Relaxed crystal structures

Be16Ge15SbAs32 (P-4), relaxed in r2SCANh:
{"group": "P-4", "cell": {"a": 10.808, "c": 10.849}, "sites": [["Be", "1a", 0, 0, 0], ["Be", "1c", 0.5, 0.5, 0], ["Be", "2g", 0, 0.5, 0.0005], ["Be", "4h", 0.0001, 0.2498, 0.7503], ["Be", "4h", 0.247, 0.7522, 0.4987], ["Be", "4h", 0.2476, 0.5009, 0.2472], ["Ge", "1b", 0, 0, 0.5], ["Ge", "2g", 0, 0.5, 0.4997], ["Ge", "4h", 0.0002, 0.2497, 0.2501], ["Ge", "4h", 0.2468, 0.4995, 0.7529], ["Ge", "4h", 0.2495, 0.7503, 0.0002], ["Sb", "1d", 0.5, 0.5, 0.5], ["As", "4h", 0.1091, 0.6258, 0.8767], ["As", "4h", 0.1109, 0.125, 0.875], ["As", "4h", 0.1242, 0.3609, 0.6247], ["As", "4h", 0.1243, 0.3886, 0.124], ["As", "4h", 0.1244, 0.8608, 0.6252], ["As", "4h", 0.1388, 0.6246, 0.3749], ["As", "4h", 0.351, 0.3656, 0.3661], ["As", "4h", 0.3749, 0.6112, 0.1244]]}

ZrBe16Ge15As32 (P-4), relaxed in r2SCANh:
{"group": "P-4", "cell": {"a": 10.809, "c": 10.859}, "sites": [["Zr", "1a", 0, 0, 0], ["Be", "1b", 0, 0, 0.5], ["Be", "1d", 0.5, 0.5, 0.5], ["Be", "2g", 0, 0.5, 0.5001], ["Be", "4h", 0.0008, 0.2529, 0.2532], ["Be", "4h", 0.2502, 0.4999, 0.75], ["Be", "4h", 0.2522, 0.2522, 0.0001], ["Ge", "1c", 0.5, 0.5, 0], ["Ge", "2g", 0, 0.5, 0.0001], ["Ge", "4h", 0.0005, 0.7472, 0.7472], ["Ge", "4h", 0.2498, 0.4996, 0.2497], ["Ge", "4h", 0.2502, 0.7495, 0.4997], ["As", "4h", 0.1117, 0.3765, 0.3769], ["As", "4h", 0.1117, 0.8749, 0.3753], ["As", "4h", 0.1255, 0.6093, 0.6232], ["As", "4h", 0.1247, 0.6387, 0.1254], ["As", "4h", 0.1328, 0.1454, 0.1334], ["As", "4h", 0.1386, 0.3753, 0.8749], ["As", "4h", 0.362, 0.6241, 0.8754], ["As", "4h", 0.3755, 0.3886, 0.6254]]}

ZrBe16Ge15As32 (P-4), relaxed in r2SCAN:
{"group": "P-4", "cell": {"a": 10.83, "c": 10.893}, "sites": [["Zr", "1a", 0, 0, 0], ["Be", "1b", 0, 0, 0.5], ["Be", "1d", 0.5, 0.5, 0.5], ["Be", "2g", 0, 0.5, 0.5002], ["Be", "4h", 0.0009, 0.2529, 0.2531], ["Be", "4h", 0.2502, 0.4999, 0.7501], ["Be", "4h", 0.2522, 0.2522, 0.0001], ["Ge", "1c", 0.5, 0.5, 0], ["Ge", "2g", 0, 0.5, 0.0002], ["Ge", "4h", 0.0004, 0.7473, 0.7473], ["Ge", "4h", 0.2498, 0.4997, 0.2497], ["Ge", "4h", 0.2502, 0.7496, 0.4997], ["As", "4h", 0.1112, 0.3765, 0.377], ["As", "4h", 0.1113, 0.8748, 0.3752], ["As", "4h", 0.1254, 0.609, 0.6233], ["As", "4h", 0.1247, 0.6391, 0.1254], ["As", "4h", 0.1327, 0.1457, 0.1333], ["As", "4h", 0.139, 0.3753, 0.875], ["As", "4h", 0.3617, 0.6241, 0.8755], ["As", "4h", 0.3754, 0.389, 0.6254]]}

Be16InGe15As32 (P-4), relaxed in r2SCANh:
{"group": "P-4", "cell": {"a": 10.782, "c": 10.882}, "sites": [["Be", "1a", 0, 0, 0], ["Be", "1c", 0.5, 0.5, 0], ["Be", "2g", 0, 0.5, 0.0003], ["Be", "4h", 0.0022, 0.2518, 0.7524], ["Be", "4h", 0.2495, 0.4996, 0.2501], ["Be", "4h", 0.251, 0.7488, 0.499], ["In", "1b", 0, 0, 0.5], ["Ge", "1d", 0.5, 0.5, 0.5], ["Ge", "2g", 0, 0.5, 0.5], ["Ge", "4h", 0.0031, 0.7491, 0.249], ["Ge", "4h", 0.2497, 0.4998, 0.7495], ["Ge", "4h", 0.2498, 0.7499, 0.9993], ["As", "4h", 0.1114, 0.8755, 0.8744], ["As", "4h", 0.1115, 0.3767, 0.877], ["As", "4h", 0.1244, 0.6393, 0.6252], ["As", "4h", 0.125, 0.6095, 0.1233], ["As", "4h", 0.1314, 0.1467, 0.6321], ["As", "4h", 0.1379, 0.3742, 0.3748], ["As", "4h", 0.3616, 0.624, 0.3754], ["As", "4h", 0.3752, 0.3887, 0.1256]]}

Be16Ge15BiAs32 (P-4), relaxed in r2SCANh:
{"group": "P-4", "cell": {"a": 10.823, "c": 10.877}, "sites": [["Be", "1a", 0, 0, 0], ["Be", "1c", 0.5, 0.5, 0], ["Be", "2g", 0, 0.5, 0.0002], ["Be", "4h", 0, 0.25, 0.7504], ["Be", "4h", 0.2462, 0.2473, 0.4989], ["Be", "4h", 0.2467, 0.5009, 0.2459], ["Ge", "1b", 0, 0, 0.5], ["Ge", "2g", 0, 0.5, 0.4997], ["Ge", "4h", 0.0006, 0.75, 0.25], ["Ge", "4h", 0.2464, 0.4983, 0.7531], ["Ge", "4h", 0.2497, 0.25, 0.0011], ["Bi", "1d", 0.5, 0.5, 0.5], ["As", "4h", 0.1091, 0.3746, 0.8777], ["As", "4h", 0.1115, 0.8754, 0.8744], ["As", "4h", 0.1233, 0.6121, 0.1225], ["As", "4h", 0.1241, 0.1382, 0.6251], ["As", "4h", 0.1249, 0.638, 0.6253], ["As", "4h", 0.1385, 0.3755, 0.3741], ["As", "4h", 0.3454, 0.64, 0.3615], ["As", "4h", 0.3758, 0.3883, 0.1255]]}

Be16SnGe15As32 (P-4), relaxed in r2SCANh:
{"group": "P-4", "cell": {"a": 10.805, "c": 10.853}, "sites": [["Be", "1a", 0, 0, 0], ["Be", "1c", 0.5, 0.5, 0], ["Be", "2g", 0, 0.5, 0], ["Be", "4h", 0.0005, 0.252, 0.2476], ["Be", "4h", 0.25, 0.4996, 0.75], ["Be", "4h", 0.2516, 0.7478, 0.5003], ["Sn", "1b", 0, 0, 0.5], ["Ge", "1d", 0.5, 0.5, 0.5], ["Ge", "2g", 0, 0.5, 0.4999], ["Ge", "4h", 0.0006, 0.748, 0.752], ["Ge", "4h", 0.25, 0.5, 0.2501], ["Ge", "4h", 0.2501, 0.7498, 0.0003], ["As", "4h", 0.1117, 0.3762, 0.1237], ["As", "4h", 0.1116, 0.8752, 0.125], ["As", "4h", 0.1252, 0.61, 0.8763], ["As", "4h", 0.1248, 0.6387, 0.3748], ["As", "4h", 0.1319, 0.1459, 0.3678], ["As", "4h", 0.1383, 0.3748, 0.6249], ["As", "4h", 0.3621, 0.624, 0.625], ["As", "4h", 0.3751, 0.3886, 0.8748]]}

TiBe16Ge15As32 (P-4), relaxed in r2SCANh:
{"group": "P-4", "cell": {"a": 10.787, "c": 10.841}, "sites": [["Ti", "1a", 0, 0, 0], ["Be", "1b", 0, 0, 0.5], ["Be", "1d", 0.5, 0.5, 0.5], ["Be", "2g", 0, 0.5, 0.5002], ["Be", "4h", 0.0005, 0.2514, 0.2512], ["Be", "4h", 0.2501, 0.5, 0.75], ["Be", "4h", 0.2507, 0.2512, 1], ["Ge", "1c", 0.5, 0.5, 0], ["Ge", "2g", 0, 0.5, 0.0001], ["Ge", "4h", 0, 0.2511, 0.749], ["Ge", "4h", 0.2498, 0.4998, 0.2498], ["Ge", "4h", 0.25, 0.7498, 0.4999], ["As", "4h", 0.1113, 0.3756, 0.3759], ["As", "4h", 0.1113, 0.8748, 0.375], ["As", "4h", 0.1252, 0.6104, 0.6244], ["As", "4h", 0.1249, 0.6388, 0.1252], ["As", "4h", 0.1271, 0.1395, 0.1272], ["As", "4h", 0.1388, 0.3753, 0.875], ["As", "4h", 0.3615, 0.6247, 0.8752], ["As", "4h", 0.3752, 0.3886, 0.6251]]}

VBe16Ge15As32 (P-4), relaxed in r2SCANh:
{"group": "P-4", "cell": {"a": 10.798, "c": 10.859}, "sites": [["V", "1a", 0, 0, 0], ["Be", "1b", 0, 0, 0.5], ["Be", "1d", 0.5, 0.5, 0.5], ["Be", "2g", 0, 0.5, 0.4993], ["Be", "4h", 0.0001, 0.2505, 0.2511], ["Be", "4h", 0.2487, 0.2501, 0.9985], ["Be", "4h", 0.2499, 0.5004, 0.7499], ["Ge", "1c", 0.5, 0.5, 0], ["Ge", "2g", 0, 0.5, 0.9999], ["Ge", "4h", 0.001, 0.7489, 0.749], ["Ge", "4h", 0.2497, 0.4998, 0.2494], ["Ge", "4h", 0.2502, 0.7494, 0.4992], ["As", "4h", 0.1125, 0.8751, 0.375], ["As", "4h", 0.1126, 0.3753, 0.3757], ["As", "4h", 0.1239, 0.1358, 0.1265], ["As", "4h", 0.1245, 0.6382, 0.1251], ["As", "4h", 0.1253, 0.6105, 0.6231], ["As", "4h", 0.1376, 0.3754, 0.8745], ["As", "4h", 0.3613, 0.6259, 0.8756], ["As", "4h", 0.3756, 0.3883, 0.6259]]}

Be16Ge15CAs32 (P-4), relaxed in r2SCANh:
{"group": "P-4", "cell": {"a": 10.716, "c": 10.747}, "sites": [["Be", "1a", 0, 0, 0], ["Be", "1c", 0.5, 0.5, 0], ["Be", "2g", 0, 0.5, 0], ["Be", "4h", 0.001, 0.2499, 0.7499], ["Be", "4h", 0.2552, 0.7438, 0.5014], ["Be", "4h", 0.2558, 0.498, 0.256], ["Ge", "1b", 0, 0, 0.5], ["Ge", "2g", 0, 0.5, 0.5003], ["Ge", "4h", 0.0005, 0.7501, 0.2498], ["Ge", "4h", 0.2501, 0.7496, 0.0008], ["Ge", "4h", 0.2553, 0.5011, 0.7446], ["C", "1d", 0.5, 0.5, 0.5], ["As", "4h", 0.1107, 0.8749, 0.8753], ["As", "4h", 0.1141, 0.3757, 0.8718], ["As", "4h", 0.1246, 0.6398, 0.6254], ["As", "4h", 0.1276, 0.1414, 0.6246], ["As", "4h", 0.128, 0.6098, 0.1282], ["As", "4h", 0.1387, 0.3745, 0.3751], ["As", "4h", 0.3748, 0.3893, 0.1249], ["As", "4h", 0.3789, 0.6074, 0.3928]]}

BeCAs2 (I-42d), relaxed in r2SCANh:
{"group": "I-42d", "cell": {"a": 4.903, "c": 9.478}, "sites": [["Be", "4a", 0, 0, 0], ["C", "4b", 0, 0, 0.5], ["As", "8d", 0.2785, 0.25, 0.125]]}
